Relaxed structures from a DFT study of an O vacancy near the interface of amorphous SiO2 on amorphous InGaZnO4 (model 2)

They can include metastable forms and reference structures, such as a clean host or a free molecule. Learned potentials proposed many of the starting structures, and made any amorphous part.

A reaction's end (Ga20H2In20O149Si35Zn20, charge +2), relaxed in r2SCAN:
246
Lattice="11 0 0 0 11 0 0 0 26.7144" pbc="T T T"
O 3.468 9.042 0.125
In 0.001 9.084 0.143
O 6.992 1.598 0.239
Zn 9.041 1.207 0.307
O 7.312 4.132 0.541
In 8.57 5.956 0.509
O 6.905 9.563 0.647
Zn 10.737 3.537 0.704
O 6.698 6.923 0.732
Zn 5.935 0.267 1.024
O 9.721 10.548 1.037
Ga 2.554 10.528 1.123
Zn 2.624 7.548 1.248
O 9.607 7.779 1.256
O 3.942 6.246 1.686
O 9.518 2.436 1.844
Zn 2.376 2.544 1.792
O 1.422 9.188 1.828
O 4.269 10.99 1.774
O 1.036 4.055 2.071
O 1.653 0.842 2.177
O 9.19 5.311 2.341
In 8.386 9.296 2.322
Zn 10.58 0.732 2.509
Zn 10.641 6.716 2.59
In 7.896 3.431 2.703
In 5.675 6.63 2.656
O 3.612 3.362 2.926
O 1.478 6.863 2.945
In 2.808 5.235 3.207
O 6.596 1.972 3.374
O 7.45 7.625 3.423
Ga 4.596 10.238 3.469
O 6.428 10.177 3.636
O 8.957 10.843 3.57
O 6.746 5.053 3.675
Ga 1.672 8.603 3.68
O 3.568 8.727 3.673
In 0.038 3.621 3.857
Zn 4.81 2.39 4.046
Ga 8.449 5.964 4.046
O 0.167 1.638 4.249
Zn 1.931 0.833 4.335
O 4.42 6.23 4.424
O 3.894 0.602 4.488
Ga 7.363 0.673 4.495
O 9.13 4.066 4.516
O 10.012 6.819 4.54
O 0.945 10.019 4.637
O 1.539 4.649 5.078
Zn 6.917 8.669 5.119
Zn 10.089 0.088 5.197
Ga 5.688 5.117 5.389
Ga 3.733 7.7 5.476
O 1.818 7.763 5.549
O 4.535 3.621 5.602
O 8.661 1.36 5.686
O 5.068 9 5.908
O 6.709 6.712 6.059
O 8.344 9.559 6.072
O 6.213 0.925 6.202
O 2.341 1.787 6.248
Ga 2.74 3.609 6.153
In 0.236 6.34 6.21
O 7.008 4.207 6.436
In 4.332 0.054 6.519
In 9.058 3.246 6.52
Ga 1.105 9.472 6.487
O 0.004 10.959 6.948
O 4.054 6.629 7.016
O 9.538 5.311 7.13
O 2.734 9.841 7.238
Zn 7.9 0.386 7.329
Zn 6.17 2.65 7.301
Ga 7.73 5.778 7.338
Ga 0.899 1.476 7.435
O 10.88 8.3 7.437
O 10.938 3.038 7.459
Zn 5.628 7.744 7.471
Ga 9.052 8.819 7.576
O 2.801 4.108 7.906
O 8.042 2.258 8.166
O 1.095 6.082 8.2
O 8.177 7.396 8.348
Ga 3.007 5.959 8.362
O 4.446 0.617 8.562
Zn 0.163 4.437 8.818
O 8.392 10.11 8.771
Zn 3.363 2.498 8.869
O 5.404 3.045 9.014
O 5.445 8.759 9.004
O 1.705 1.403 9.082
O 7.202 5.22 9.071
Ga 0.68 7.806 9.241
In 3.561 9.707 9.17
O 2.601 7.735 9.518
O 4.19 5.742 9.801
Ga 8.731 6.142 9.813
Ga 8.614 2.678 9.854
Ga 5.667 4.625 9.928
O 0.518 9.564 10.013
Zn 9.832 10.546 10.037
O 9.986 1.482 10.132
O 9.499 4.36 10.172
O 10.333 7.053 10.218
In 7.029 8.904 10.305
In 5.27 1.323 10.447
Ga 0.715 1.955 10.509
O 3.676 2.616 10.847
O 1.045 3.803 10.764
O 3.5 10.592 11.041
O 7.358 2.124 11.115
Ga 3.712 7.062 11.119
O 7.891 7.086 11.173
O 6.093 10.593 11.287
O 8.727 9.706 11.514
Ga 2.737 3.904 11.646
In 1.578 10.1 11.725
O 5.902 4.712 11.755
O 5.322 7.851 11.823
Zn 10.572 4.647 11.924
O 0.919 1.084 12.09
O 2.98 5.673 12.212
In 9.659 7.92 12.248
O 2.72 8.25 12.251
In 7.606 0.354 12.449
Zn 6.921 3.362 12.683
In 4.399 9.618 12.735
O 10.793 6.281 12.839
In 6.692 6.387 12.765
Zn 1.466 7.052 13.17
O 0.324 9.036 13.28
O 2.561 3.418 13.414
O 6.145 1.811 13.461
O 8.081 4.716 13.523
O 10.341 3.441 13.586
O 8.982 0.679 13.835
O 8.166 7.549 13.822
O 2.461 10.469 13.773
In 0.946 2.079 13.885
In 3.449 5.082 14.242
O 5.614 10.442 14.156
O 5.265 6.23 14.385
Si 1.155 9.841 14.461
Si 9.175 4.068 14.559
Si 5.597 0.954 14.735
O 0.183 0.06 14.957
O 2.175 6.512 15.089
Si 9.546 10.936 15.119
O 4.15 1.495 15.245
Si 8.172 8.075 15.35
O 9.021 9.437 15.324
O 8.302 2.979 15.389
O 4.03 8.253 15.605
O 1.63 2.438 15.731
O 9.851 4.972 15.749
Si 5.296 7.245 15.685
O 6.605 8.148 15.784
O 1.436 8.924 15.751
O 6.607 1.087 16.006
Si 3.158 2.4 16.122
O 3.862 3.976 16.107
Si 2.529 7.784 16.053
Si 7.994 1.793 16.434
O 9.208 0.736 16.471
O 8.833 7.184 16.508
O 5.077 6.222 16.929
Si 9.391 5.792 17.071
Si 4.636 4.738 17.372
O 2.558 7.581 17.646
O 3.163 1.999 17.68
O 5.904 3.866 17.769
O 7.965 2.352 17.944
O 8.251 5.007 17.921
O 10.551 6.153 18.151
O 0.745 0.801 18.401
Si 7.378 3.755 18.427
O 3.613 4.823 18.6
Si 2.006 1.806 18.779
Si 2.567 7.949 19.217
O 1.339 3.195 19.279
O 9.857 9.815 19.253
Si 10.851 0.088 19.553
O 2.99 9.47 19.567
Si 10.838 6.566 19.692
O 1.109 7.552 19.777
O 2.868 1.121 19.975
O 7.277 3.678 20.036
O 3.632 7.037 20.005
Si 3.758 5.442 20.091
O 9.912 1.157 20.36
O 9.654 7.451 20.403
O 0.083 5.184 20.538
Si 9.262 9.014 20.564
Si 2.531 10.662 20.571
Si 1.216 4.018 20.663
O 5.219 5.19 20.668
O 0.929 10.552 20.655
O 7.658 9.092 20.909
O 2.626 4.748 21.004
Si 6.488 4.412 21.216
Si 9.386 0.605 21.79
O 0.937 2.938 21.841
O 7.503 5.55 21.789
O 7.76 0.581 21.896
O 9.766 9.97 21.857
Si 7.171 10.073 22.131
O 3.131 10.644 22.056
O 5.583 9.984 22.231
O 5.982 3.386 22.346
O 10.026 1.494 22.971
Si 4.393 10.731 23.03
Si 8.243 6.018 23.099
Si 0.411 2.309 23.217
O 8.942 7.476 23.15
O 4.957 1.195 23.44
O 9.348 4.982 23.588
Si 5.364 2.737 23.671
O 7.711 9.685 23.65
O 1.379 1.322 24.08
O 3.993 3.453 24.218
H 7.159 6.037 24.159
Si 8.872 8.723 24.187
O 0.28 3.521 24.271
O 0.735 6.054 24.332
O 3.956 9.986 24.393
Si 10.607 4.921 24.59
O 3.03 7.45 24.713
O 6.509 2.995 24.817
H 7.487 7.096 24.893
O 10.126 9.211 24.968
Si 3.893 8.687 25.334
Si 1.933 6.437 25.368
O 5.449 8.173 25.434
O 7.93 7.821 25.456
Si 1.233 1.338 25.709
Si 3.471 3.623 25.743
O 2.687 5.042 25.86
O 10.066 4.948 26.139
O 10.819 1.887 26.285
O 2.42 2.431 26.277
O 1.538 10.852 26.274
Si 6.398 3.063 26.443
Si 6.601 8.238 26.523
O 1.224 7.207 26.602
O 4.787 3.357 26.704

A reaction's end (Ga20H2In20O149Si35Zn20, charge +2), relaxed in r2SCAN:
246
Lattice="11 0 0 0 11 0 0 0 26.7144" pbc="T T T"
O 3.499 9.029 0.129
In 0.029 9.137 0.113
Zn 8.976 1.171 0.232
O 6.897 1.463 0.156
O 7.055 4.02 0.432
H 6.591 4.886 0.43
In 8.881 6.263 0.375
Zn 10.676 3.512 0.663
O 6.768 6.674 0.694
O 6.765 9.315 0.802
Zn 5.877 0.03 0.869
O 9.661 10.553 1.006
Ga 2.552 10.531 1.121
Zn 2.638 7.537 1.224
O 9.768 7.877 1.396
O 9.407 2.428 1.739
O 4.009 6.268 1.667
O 4.252 0.03 1.763
Zn 2.317 2.569 1.751
O 1.448 9.186 1.824
O 0.972 4.064 2.026
O 1.62 0.854 2.148
O 9.14 5.348 2.219
In 8.393 9.34 2.336
Zn 10.536 0.779 2.473
Zn 10.73 6.668 2.627
In 5.716 6.721 2.656
In 7.935 3.453 2.766
O 3.567 3.36 2.901
O 1.563 6.865 2.946
In 2.893 5.263 3.214
O 6.602 2.037 3.424
O 7.48 7.669 3.427
Ga 4.61 10.286 3.458
O 8.961 10.898 3.566
O 6.77 5.097 3.66
Ga 1.704 8.629 3.669
O 3.599 8.765 3.683
O 6.434 10.211 3.671
In 0.115 3.661 3.886
Zn 4.796 2.42 4.023
Ga 8.475 6.011 3.969
O 0.16 1.668 4.215
Zn 1.926 0.853 4.306
O 4.459 6.28 4.417
O 3.894 0.636 4.483
Ga 7.359 0.713 4.511
O 9.178 4.108 4.472
O 10.052 6.806 4.512
O 0.96 10.042 4.625
O 1.58 4.692 5.083
Zn 6.923 8.711 5.145
Zn 10.094 0.112 5.189
Ga 5.718 5.152 5.376
Ga 3.748 7.738 5.482
O 1.83 7.792 5.54
O 4.54 3.674 5.564
O 8.674 1.398 5.688
O 5.081 9.03 5.935
O 6.709 6.746 6.068
O 8.38 9.584 6.065
O 6.226 0.951 6.219
O 2.346 1.822 6.232
Ga 2.766 3.639 6.163
In 0.254 6.371 6.218
O 7.03 4.23 6.419
In 4.34 0.081 6.519
In 9.077 3.285 6.507
Ga 1.116 9.501 6.478
O 0.016 10.99 6.932
O 4.052 6.653 7.013
O 9.547 5.341 7.104
O 2.742 9.868 7.238
Zn 7.927 0.421 7.339
Zn 6.202 2.677 7.306
Ga 7.746 5.811 7.329
Ga 0.911 1.505 7.425
O 10.959 3.075 7.442
O 10.896 8.325 7.432
Zn 5.629 7.757 7.488
Ga 9.067 8.846 7.581
O 2.823 4.131 7.915
O 8.066 2.293 8.164
O 1.102 6.096 8.204
O 8.194 7.42 8.347
Ga 3.017 5.987 8.369
O 4.454 0.633 8.568
Zn 0.191 4.445 8.835
O 8.402 10.135 8.772
Zn 3.379 2.512 8.871
O 5.42 3.063 9.011
O 5.449 8.768 9.022
O 1.715 1.425 9.072
O 7.215 5.242 9.058
Ga 0.689 7.827 9.243
In 3.566 9.725 9.173
O 2.607 7.749 9.518
O 4.212 5.769 9.797
Ga 8.741 6.159 9.813
Ga 8.625 2.693 9.861
Ga 5.684 4.645 9.923
O 0.526 9.585 10.01
O 9.999 1.496 10.126
Zn 9.834 10.56 10.053
O 9.508 4.376 10.172
O 10.34 7.075 10.216
In 7.032 8.917 10.321
In 5.288 1.338 10.449
Ga 0.729 1.957 10.508
O 3.69 2.625 10.844
O 1.052 3.808 10.76
O 7.368 2.129 11.118
Ga 3.729 7.068 11.13
O 3.503 10.596 11.051
O 7.897 7.094 11.175
O 6.097 10.607 11.298
O 8.729 9.716 11.521
Ga 2.743 3.907 11.645
O 5.918 4.72 11.747
In 1.582 10.098 11.732
O 5.333 7.862 11.842
Zn 10.57 4.643 11.932
O 0.925 1.086 12.089
O 3 5.669 12.216
In 9.665 7.926 12.255
O 2.725 8.249 12.253
In 7.605 0.358 12.474
Zn 6.925 3.367 12.686
O 10.799 6.283 12.83
In 6.702 6.39 12.773
In 4.402 9.627 12.751
Zn 1.482 7.03 13.16
O 0.322 9.041 13.275
O 2.559 3.407 13.407
O 6.147 1.822 13.475
O 8.09 4.722 13.514
O 10.343 3.445 13.592
O 9.007 0.707 13.83
O 8.173 7.557 13.825
O 2.46 10.463 13.781
In 0.941 2.074 13.888
O 5.639 10.448 14.161
In 3.462 5.049 14.254
O 5.274 6.2 14.389
Si 1.152 9.831 14.467
Si 9.174 4.075 14.563
Si 5.604 0.96 14.751
O 0.183 0.048 14.974
O 2.176 6.484 15.064
Si 9.542 10.959 15.127
O 4.145 1.469 15.251
O 8.975 9.475 15.317
O 8.29 2.994 15.389
Si 8.174 8.086 15.354
O 4.032 8.217 15.61
O 1.629 2.427 15.732
O 9.843 4.982 15.75
Si 5.3 7.208 15.696
O 1.438 8.894 15.74
O 6.608 8.111 15.797
O 6.608 1.107 16.026
Si 2.525 7.748 16.04
Si 3.151 2.363 16.141
O 3.866 3.935 16.124
O 9.209 0.767 16.477
Si 7.993 1.823 16.456
O 8.886 7.221 16.501
O 5.081 6.18 16.933
Si 9.37 5.802 17.069
Si 4.616 4.709 17.398
O 2.534 7.504 17.624
O 3.141 1.926 17.688
O 5.863 3.836 17.856
O 8.171 5.05 17.861
O 7.971 2.394 17.962
O 10.51 6.1 18.181
O 0.714 0.746 18.427
Si 7.366 3.79 18.459
O 3.556 4.818 18.589
Si 1.987 1.739 18.796
Si 2.531 7.902 19.188
O 1.343 3.145 19.274
O 9.826 9.745 19.287
O 2.944 9.434 19.482
Si 10.815 0.026 19.578
Si 10.819 6.515 19.718
O 1.076 7.52 19.757
O 2.846 1.056 19.999
O 3.586 7.013 20.012
O 7.344 3.776 20.075
Si 3.736 5.42 20.086
O 9.874 1.095 20.383
O 0.103 5.133 20.543
O 9.651 7.385 20.46
Si 2.506 10.577 20.549
O 5.221 5.195 20.6
Si 9.259 8.95 20.621
Si 1.227 3.964 20.66
O 0.908 10.486 20.664
O 2.64 4.688 21.013
O 7.665 9.002 20.992
Si 6.448 4.418 21.244
Si 9.36 0.548 21.824
O 0.945 2.867 21.82
O 9.771 9.928 21.886
O 7.74 0.492 21.976
O 7.333 5.516 22.024
O 3.124 10.44 22.018
O 5.835 3.298 22.235
Si 7.198 9.964 22.235
O 5.606 9.866 22.294
O 9.993 1.488 22.974
Si 4.367 10.599 23.004
Si 0.405 2.255 23.195
O 4.813 1.116 23.338
Si 8.187 5.884 23.315
O 8.874 7.349 23.316
O 9.433 4.866 23.451
Si 5.218 2.648 23.551
O 7.735 9.602 23.754
O 1.333 1.22 24.051
O 3.867 3.379 24.138
O 0.376 3.476 24.26
O 0.748 6.032 24.3
Si 8.844 8.593 24.359
O 3.975 9.911 24.41
Si 10.642 4.867 24.501
H 7.329 5.73 24.513
O 6.367 2.84 24.714
O 3.046 7.394 24.746
O 10.214 9.132 24.93
Si 1.917 6.404 25.366
Si 3.94 8.613 25.353
O 5.479 8.057 25.451
Si 1.152 1.276 25.671
Si 3.346 3.545 25.659
O 8.106 7.887 25.715
O 2.649 4.99 25.852
O 10.058 4.904 26.051
O 10.735 1.834 26.228
O 2.303 2.386 26.239
Si 6.213 2.843 26.319
O 1.499 10.813 26.28
Si 6.667 8.043 26.503
O 4.649 3.205 26.623
O 1.208 7.16 26.611

A reaction's end (Ga20H2In20O149Si35Zn20, charge +2), relaxed in r2SCAN:
246
Lattice="11 0 0 0 11 0 0 0 26.7144" pbc="T T T"
In 0.034 9.111 0.145
O 7.022 1.59 0.244
O 3.506 9.081 0.152
Zn 9.064 1.238 0.288
In 8.579 6.053 0.345
O 7.365 4.136 0.46
Zn 10.687 3.642 0.571
O 6.676 6.921 0.742
O 6.919 9.544 0.682
Zn 5.957 0.221 0.977
O 9.757 10.598 1.02
Ga 2.579 10.574 1.127
Zn 2.647 7.577 1.238
O 9.667 7.827 1.267
Zn 2.337 2.614 1.73
O 3.949 6.264 1.679
O 4.287 0.058 1.768
O 9.552 2.503 1.791
O 1.448 9.225 1.815
O 1.004 4.128 1.951
O 1.664 0.895 2.161
O 9.178 5.362 2.208
In 8.422 9.323 2.293
Zn 10.593 0.778 2.482
Zn 10.677 6.716 2.528
In 7.898 3.489 2.612
In 5.691 6.689 2.625
O 3.546 3.38 2.935
O 1.5 6.9 2.933
In 2.833 5.284 3.208
O 6.612 2.046 3.36
O 7.471 7.673 3.422
Ga 4.606 10.29 3.455
O 8.962 10.886 3.542
O 6.758 5.101 3.637
O 6.43 10.225 3.648
In 0.039 3.662 3.75
Ga 1.677 8.643 3.664
O 3.575 8.78 3.672
Ga 8.473 6.008 3.949
Zn 4.814 2.434 4.003
O 0.174 1.694 4.223
Zn 1.942 0.889 4.302
O 9.145 4.118 4.438
O 4.441 6.284 4.413
O 3.901 0.65 4.476
Ga 7.37 0.727 4.455
O 10.039 6.831 4.484
O 0.951 10.064 4.619
O 1.534 4.676 5.041
Zn 6.921 8.714 5.104
Zn 10.103 0.13 5.163
Ga 5.718 5.157 5.349
Ga 3.74 7.747 5.463
O 1.818 7.804 5.531
O 4.547 3.672 5.567
O 8.667 1.395 5.654
O 5.075 9.041 5.914
Ga 2.75 3.644 6.114
O 6.696 6.751 6.073
O 8.349 9.596 6.069
O 6.218 0.969 6.193
O 2.352 1.823 6.236
In 0.249 6.365 6.162
In 9.069 3.287 6.449
O 7.032 4.241 6.404
In 4.337 0.092 6.501
Ga 1.107 9.509 6.467
O 0.003 10.995 6.929
O 4.03 6.686 7.014
O 9.551 5.342 7.11
O 2.733 9.88 7.227
Zn 7.909 0.416 7.293
Zn 6.186 2.689 7.271
Ga 7.74 5.811 7.319
Ga 0.904 1.511 7.408
O 10.925 3.06 7.438
O 10.887 8.333 7.427
Zn 5.621 7.774 7.463
Ga 9.062 8.85 7.561
O 2.808 4.135 7.874
O 8.06 2.293 8.13
O 1.091 6.109 8.18
Ga 3.001 5.977 8.345
O 8.197 7.426 8.348
O 4.446 0.631 8.558
Zn 3.366 2.528 8.846
Zn 0.117 4.483 8.759
O 8.396 10.141 8.763
O 5.411 3.067 8.989
O 5.442 8.764 9.017
O 1.703 1.436 9.063
O 7.199 5.254 9.057
Ga 0.679 7.825 9.223
In 3.558 9.724 9.152
O 2.598 7.754 9.523
Ga 8.62 2.707 9.814
O 4.172 5.746 9.799
Ga 8.729 6.173 9.803
Ga 5.664 4.647 9.908
O 0.529 9.582 10.01
Zn 9.854 10.57 10.005
O 9.979 1.506 10.146
O 9.502 4.389 10.151
O 10.342 7.071 10.222
In 7.054 8.938 10.273
In 5.279 1.337 10.418
Ga 0.716 1.975 10.492
O 3.691 2.636 10.83
O 1.046 3.815 10.775
O 3.504 10.6 11.036
O 7.364 2.156 11.087
Ga 3.701 7.074 11.111
O 7.89 7.113 11.17
O 6.113 10.615 11.288
O 8.752 9.729 11.501
Ga 2.741 3.914 11.634
O 5.9 4.729 11.741
In 1.585 10.103 11.73
O 5.311 7.853 11.829
Zn 10.582 4.673 11.898
O 0.921 1.089 12.074
O 2.973 5.682 12.218
In 9.658 7.933 12.24
O 2.719 8.26 12.259
In 7.666 0.399 12.397
Zn 6.909 3.375 12.665
In 4.424 9.638 12.709
In 6.674 6.407 12.753
O 10.779 6.289 12.85
Zn 1.462 7.054 13.152
O 0.321 9.031 13.297
O 2.565 3.413 13.406
O 6.191 1.794 13.453
O 8.058 4.732 13.533
O 10.338 3.473 13.591
O 9.014 0.725 13.822
O 8.147 7.563 13.82
O 2.457 10.467 13.786
In 0.928 2.088 13.857
In 3.436 5.072 14.242
O 5.608 10.423 14.18
O 5.241 6.225 14.401
Si 1.157 9.833 14.475
Si 9.164 4.089 14.554
Si 5.617 0.945 14.721
O 0.181 0.045 14.98
O 2.159 6.492 15.101
Si 9.542 10.963 15.109
O 4.158 1.497 15.188
Si 8.149 8.102 15.339
O 8.951 9.488 15.305
O 8.3 3.001 15.397
O 1.614 2.42 15.711
Si 5.287 7.201 15.725
O 4.019 8.207 15.731
O 9.827 4.996 15.766
O 6.596 8.105 15.822
O 1.44 8.914 15.772
O 6.603 1.11 16.016
Si 3.145 2.346 16.088
O 3.842 3.927 16.128
Si 2.497 7.746 16.087
Si 7.994 1.815 16.438
O 9.206 0.757 16.471
O 8.88 7.254 16.5
O 5.102 6.146 16.954
Si 9.308 5.821 17.053
Si 4.618 4.674 17.388
O 3.139 1.827 17.616
O 2.44 7.483 17.685
O 8.106 5.066 17.83
O 5.846 3.777 17.858
O 7.988 2.388 17.952
O 10.38 6.141 18.259
O 0.742 0.577 18.434
Si 7.355 3.771 18.433
O 3.587 4.781 18.609
Si 2.005 1.623 18.73
O 1.354 3.031 19.214
Si 2.493 7.862 19.249
O 9.94 9.502 19.44
O 2.957 9.365 19.585
Si 10.877 10.889 19.626
Si 10.874 6.398 19.748
O 1.003 7.518 19.838
O 2.89 0.999 19.94
O 7.384 3.795 20.051
Si 3.773 5.352 20.112
O 3.495 6.927 20.08
O 9.875 0.957 20.343
O 0.181 5.012 20.501
Si 1.305 3.814 20.622
O 5.269 5.225 20.643
Si 2.564 10.572 20.604
O 9.68 7.154 20.849
Si 9.314 8.909 20.822
O 0.965 10.46 20.752
O 2.704 4.535 21.005
O 7.721 8.917 21.121
Si 6.571 4.519 21.236
Si 9.385 0.535 21.835
O 0.974 2.744 21.771
O 7.544 5.715 21.79
O 7.767 0.457 21.93
O 9.834 9.923 21.998
O 3.196 10.573 22.062
Si 8.928 6.321 22.273
O 5.611 9.872 22.331
Si 7.196 9.971 22.308
O 6.083 3.478 22.352
O 10.005 1.499 22.953
O 9.764 5.193 23.022
Si 4.44 10.726 23.054
Si 0.416 2.27 23.199
O 8.961 7.572 23.226
O 5.026 1.217 23.286
Si 5.429 2.743 23.626
O 7.739 9.689 23.823
O 1.38 1.309 24.072
O 0.295 3.558 24.146
O 4.048 3.428 24.178
O 0.907 6.089 24.239
Si 10.7 5.021 24.355
H 6.415 5.454 24.426
Si 8.838 8.66 24.427
H 5.972 6.048 24.497
O 3.98 10.098 24.463
O 3.122 7.516 24.722
O 6.56 2.914 24.787
O 10.201 9.208 24.977
Si 2.035 6.473 25.348
O 5.521 8.277 25.417
Si 3.966 8.756 25.367
O 8.056 7.816 25.624
Si 1.253 1.368 25.703
Si 3.53 3.634 25.704
O 9.981 5.029 25.83
O 2.791 5.071 25.811
O 10.833 1.952 26.224
O 2.444 2.471 26.234
O 1.562 10.896 26.283
Si 6.445 3.044 26.411
Si 6.697 8.219 26.488
O 1.274 7.196 26.575
O 4.835 3.348 26.666

A reaction's end (Ga20H2In20O149Si35Zn20, charge +2), relaxed in r2SCAN:
246
Lattice="11 0 0 0 11 0 0 0 26.7144" pbc="T T T"
O 6.881 1.289 0.036
In 8.249 5.478 0.047
In 0.115 9.165 0.108
Zn 8.951 1.09 0.208
O 3.576 9.036 0.16
O 7.175 3.782 0.484
Zn 10.665 3.425 0.633
O 6.68 6.708 0.676
H 9.252 7.644 0.712
O 6.819 9.329 0.839
Zn 5.821 10.978 0.86
O 9.683 10.51 1.02
Ga 2.572 10.556 1.157
Zn 2.692 7.563 1.253
O 9.832 7.907 1.44
O 9.412 2.35 1.708
Zn 2.259 2.615 1.733
O 3.995 6.236 1.683
O 4.249 0.028 1.822
O 1.468 9.203 1.821
O 0.869 4.134 2.016
O 9.044 5.341 2.001
O 1.602 0.883 2.141
Zn 10.802 6.319 2.309
In 8.37 9.366 2.402
Zn 10.53 0.777 2.472
In 5.73 6.666 2.621
In 7.887 3.384 2.675
O 1.533 6.85 2.889
O 3.464 3.353 2.951
In 2.893 5.294 3.254
O 6.558 2.006 3.421
O 7.494 7.644 3.411
Ga 4.6 10.246 3.506
O 6.774 5.075 3.63
O 8.939 10.941 3.57
Ga 1.628 8.585 3.659
O 3.542 8.751 3.69
O 6.429 10.181 3.704
Ga 8.518 5.975 3.811
In 0.119 3.652 3.922
Zn 4.755 2.41 4.005
O 0.161 1.661 4.232
Zn 1.917 0.837 4.299
O 10.146 6.65 4.323
O 9.142 4.058 4.362
O 4.469 6.288 4.418
O 3.875 0.621 4.495
Ga 7.325 0.711 4.532
O 0.917 10.028 4.61
O 1.585 4.692 5.09
Zn 10.074 0.114 5.193
Zn 6.907 8.666 5.157
Ga 5.736 5.149 5.344
Ga 3.721 7.748 5.466
O 1.793 7.781 5.516
O 4.545 3.675 5.558
O 8.651 1.394 5.701
O 5.052 9.043 5.922
O 8.386 9.557 6.031
O 6.653 6.757 6.096
O 6.207 0.952 6.235
O 2.347 1.827 6.245
Ga 2.775 3.642 6.166
In 0.227 6.37 6.155
O 7.028 4.237 6.404
In 4.314 0.089 6.531
In 9.048 3.302 6.458
Ga 1.093 9.504 6.466
O 0.004 10.998 6.931
O 9.521 5.359 7.019
O 3.988 6.684 7.01
O 2.717 9.86 7.234
Zn 6.181 2.697 7.296
Ga 7.731 5.828 7.315
Zn 7.912 0.448 7.356
Ga 0.891 1.52 7.414
O 10.931 3.088 7.409
O 10.875 8.328 7.413
Zn 5.571 7.759 7.491
Ga 9.05 8.853 7.567
O 2.802 4.14 7.919
O 8.052 2.321 8.152
O 1.066 6.104 8.181
O 8.198 7.421 8.344
Ga 2.979 5.999 8.368
O 4.422 0.637 8.577
Zn 0.185 4.446 8.81
O 8.383 10.144 8.756
Zn 3.356 2.519 8.874
O 5.4 3.073 9.004
O 7.205 5.248 9.046
O 5.424 8.779 9.022
O 1.685 1.445 9.067
Ga 0.663 7.829 9.225
In 3.533 9.727 9.175
O 2.578 7.748 9.521
Ga 8.611 2.713 9.846
O 4.197 5.784 9.788
Ga 8.726 6.172 9.81
Ga 5.669 4.659 9.912
O 0.513 9.592 10
Zn 9.822 10.567 10.035
O 9.975 1.506 10.124
O 9.503 4.391 10.155
O 10.324 7.087 10.221
In 7.008 8.926 10.321
In 5.276 1.348 10.443
Ga 0.705 1.966 10.511
O 3.677 2.63 10.846
O 1.039 3.816 10.761
O 7.356 2.145 11.107
Ga 3.713 7.076 11.129
O 3.483 10.598 11.053
O 7.879 7.105 11.172
O 6.084 10.621 11.3
O 8.716 9.727 11.509
Ga 2.73 3.912 11.645
O 5.91 4.734 11.738
In 1.562 10.102 11.732
O 5.317 7.873 11.843
Zn 10.561 4.656 11.923
O 0.907 1.093 12.09
O 2.991 5.675 12.216
In 9.652 7.937 12.25
O 2.71 8.255 12.257
In 7.607 0.377 12.46
Zn 6.915 3.381 12.677
O 10.783 6.292 12.831
In 6.688 6.401 12.772
In 4.387 9.64 12.754
Zn 1.468 7.035 13.158
O 0.304 9.052 13.279
O 2.548 3.415 13.408
O 6.156 1.83 13.475
O 8.075 4.732 13.519
O 10.331 3.457 13.592
O 8.996 0.719 13.833
O 8.162 7.569 13.825
O 2.444 10.472 13.784
In 0.928 2.084 13.889
O 5.625 10.46 14.168
In 3.453 5.055 14.255
O 5.264 6.205 14.393
Si 1.137 9.839 14.471
Si 9.165 4.088 14.565
Si 5.603 0.974 14.749
O 0.17 0.056 14.984
O 2.165 6.489 15.063
Si 9.528 10.973 15.132
O 4.14 1.494 15.23
O 8.959 9.489 15.322
O 8.285 3.013 15.406
Si 8.165 8.096 15.355
O 4.022 8.221 15.616
O 1.623 2.444 15.731
O 9.84 4.997 15.749
Si 5.291 7.214 15.699
O 1.427 8.899 15.742
O 6.6 8.116 15.8
O 6.595 1.132 16.035
Si 2.513 7.75 16.04
Si 3.147 2.373 16.134
O 3.863 3.946 16.139
O 9.194 0.78 16.483
Si 7.983 1.841 16.47
O 8.883 7.235 16.502
O 5.077 6.189 16.94
Si 9.374 5.818 17.07
Si 4.622 4.716 17.408
O 2.522 7.494 17.623
O 3.144 1.908 17.672
O 5.874 3.852 17.871
O 8.181 5.067 17.873
O 7.97 2.411 17.981
O 10.515 6.116 18.182
O 0.718 0.736 18.443
Si 7.375 3.813 18.478
O 3.585 4.815 18.619
Si 1.999 1.729 18.788
Si 2.536 7.897 19.186
O 1.369 3.144 19.258
O 9.857 9.718 19.319
O 2.945 9.433 19.464
Si 10.834 0.011 19.603
Si 10.833 6.501 19.724
O 1.089 7.507 19.774
O 2.87 1.055 19.986
O 3.601 7.02 20.012
O 7.356 3.83 20.099
Si 3.753 5.429 20.112
O 9.878 1.067 20.409
O 0.113 5.109 20.533
O 9.67 7.358 20.495
Si 2.537 10.578 20.542
Si 1.248 3.949 20.651
O 5.228 5.223 20.673
Si 9.29 8.928 20.656
O 0.94 10.496 20.688
O 2.646 4.692 21.023
O 7.7 8.974 21.049
Si 6.436 4.396 21.29
O 0.98 2.829 21.794
Si 9.396 0.518 21.861
O 9.815 9.901 21.916
O 7.78 0.458 22.047
O 3.193 10.44 21.99
O 5.817 3.232 22.218
O 7.295 5.441 22.189
Si 7.242 9.928 22.304
O 5.652 9.825 22.378
O 10.052 1.464 22.993
Si 4.392 10.577 23.031
Si 0.478 2.213 23.182
Si 8.309 5.809 23.343
O 4.849 1.083 23.397
O 9.577 4.829 23.376
O 8.9 7.295 23.391
Si 5.245 2.621 23.578
O 7.8 9.555 23.812
O 1.401 1.175 24.041
O 0.494 3.439 24.243
O 3.894 3.355 24.163
O 0.84 5.995 24.342
Si 8.896 8.547 24.435
O 3.92 9.887 24.408
Si 10.745 4.819 24.488
O 6.409 2.865 24.713
H 7.584 5.573 24.674
O 3.146 7.342 24.818
O 10.281 9.101 24.945
Si 1.995 6.369 25.427
O 5.577 8.168 25.42
Si 3.998 8.613 25.378
Si 1.187 1.25 25.659
Si 3.401 3.504 25.696
O 8.191 7.852 25.806
O 2.712 4.951 25.915
O 10.073 4.812 25.995
O 10.745 1.77 26.184
O 2.309 2.374 26.258
Si 6.271 2.758 26.33
O 1.562 10.799 26.282
Si 6.724 8.081 26.522
O 4.692 3.094 26.639
O 1.263 7.146 26.643
